Relaxed surfaces of BiGe3Ba4 (Amm2)

Miller indices refer to the conventional cell with roughly a = 9.2 Å, b = 5.1 Å, c = 12.2 Å. A slab's termination, or an adsorbate's site, needn't be the most stable one. Unless it was free, the lattice is the bulk crystal's, which may come from another functional.

A (001) slab (8 Ba, 2 Bi and 6 Ge atoms, net moment 0.6 μB), relaxed in r2SCAN+rVV10 with the first 8 atoms held:
16
Lattice="5.1091 0 0 0 9.0315 0 0 0 25.305" pbc="T T F"
Ge 2.555 4.516 10.358
Bi 2.555 0 10.616
Ba 0 2.408 11.317
Ba 0 6.624 11.317
Ba 2.555 4.516 13.988
Ba 2.555 0 14.197
Ge 0 2.474 14.865
Ge 0 6.558 14.865
Ba 0 4.516 7.95
Ba 0 0 8.053
Ge 2.555 2.404 8.826
Ge 2.555 6.628 8.826
Ge 0 4.516 16.465
Bi 0 0 16.737
Ba 2.555 2.402 17.352
Ba 2.555 6.63 17.352

A (100) slab (8 Ba, 2 Bi and 6 Ge atoms, net moment 0.4 μB), relaxed in r2SCAN+rVV10 with the first 8 atoms held:
16
Lattice="5.1091 0 0 2.5545 6.0876 0 0 0 31.4552" pbc="T T F"
Ge 5.109 0.719 12.416
Ba 5.109 4.349 12.416
Ba 2.555 1.678 14.524
Ge 2.555 5.226 14.458
Bi 5.109 0.977 16.932
Ba 5.109 4.558 16.932
Ba 2.555 1.678 19.339
Ge 2.555 5.226 19.405
Ba 5.109 4.612 7.921
Bi 5.109 0.933 8
Ba 2.555 1.756 10.282
Ge 2.555 5.292 10.315
Ba 5.109 4.187 21.426
Ge 5.109 0.639 21.461
Ge 2.555 5.031 23.332
Ba 2.555 1.316 23.762

A (001) slab (8 Ba, 2 Bi and 6 Ge atoms), relaxed in RPBE with the first 9 atoms held:
16
Lattice="5.1729 0 0 0 9.4324 0 0 0 25.5132" pbc="T T F"
Ba 0 4.716 6.735
Ba 0 0 6.829
Ge 2.586 2.53 7.608
Ge 2.586 6.902 7.608
Ge 2.586 4.716 9.15
Bi 2.586 0 9.372
Ba 0 2.51 10.113
Ba 0 6.922 10.113
Ba 2.586 4.716 12.9
Ba 2.586 0 13.074
Ge 0 2.569 13.826
Ge 0 6.864 13.826
Ge 0 4.716 15.42
Bi 0 0 15.641
Ba 2.586 2.514 16.271
Ba 2.586 6.919 16.271

A (001) slab (8 Ba, 2 Bi and 6 Ge atoms), relaxed in RPBE with the first 10 atoms held:
16
Lattice="5.1729 0 0 0 9.4324 0 0 0 25.5132" pbc="T T F"
Ba 2.586 2.501 6.733
Ba 2.586 6.932 6.733
Bi 0 0 7.376
Ge 0 4.716 7.58
Ge 0 2.626 9.214
Ge 0 6.807 9.214
Ba 2.586 0 9.927
Ba 2.586 4.716 10.113
Ba 0 2.51 12.9
Ba 0 6.922 12.9
Bi 2.586 0 13.65
Ge 2.586 4.716 13.892
Ge 2.586 2.524 15.42
Ge 2.586 6.908 15.42
Ba 0 0 16.193
Ba 0 4.716 16.287

A (001) slab with N added as an adsorbate (8 Ba, 2 Bi, 6 Ge and 1 N atoms), relaxed in RPBE with the first 10 atoms held:
17
Lattice="5.1729 0 0 0 9.4324 0 0 0 25.5132" pbc="T T F"
Ba 2.586 2.501 6.733
Ba 2.586 6.932 6.733
Bi 0 0 7.376
Ge 0 4.716 7.58
Ge 0 2.626 9.214
Ge 0 6.807 9.214
Ba 2.586 0 9.927
Ba 2.586 4.716 10.113
Ba 0 2.51 12.9
Ba 0 6.922 12.9
Bi 2.547 9.34 13.538
Ge 2.567 4.804 13.777
Ge 2.678 6.94 15.345
N 4.651 2.399 15.518
Ge 2.805 2.523 15.477
Ba 0.073 0.086 16.213
Ba 0.168 4.696 16.287

A (001) slab with N added as an adsorbate (8 Ba, 2 Bi, 6 Ge and 1 N atoms), relaxed in RPBE with the first 9 atoms held:
17
Lattice="5.1729 0 0 0 9.4324 0 0 0 25.5132" pbc="T T F"
Ba 0 4.716 6.735
Ba 0 0 6.829
Ge 2.586 2.53 7.608
Ge 2.586 6.902 7.608
Ge 2.586 4.716 9.15
Bi 2.586 0 9.372
Ba 0 2.51 10.113
Ba 0 6.922 10.113
Ba 2.586 4.716 12.9
Ba 2.572 0 12.979
Ge 0.059 2.382 13.645
Ge 0.059 7.05 13.645
Ge 5.006 4.716 15.338
Bi 5.084 0 15.478
N 3.133 4.716 15.47
Ba 2.452 2.525 16.266
Ba 2.452 6.908 16.265
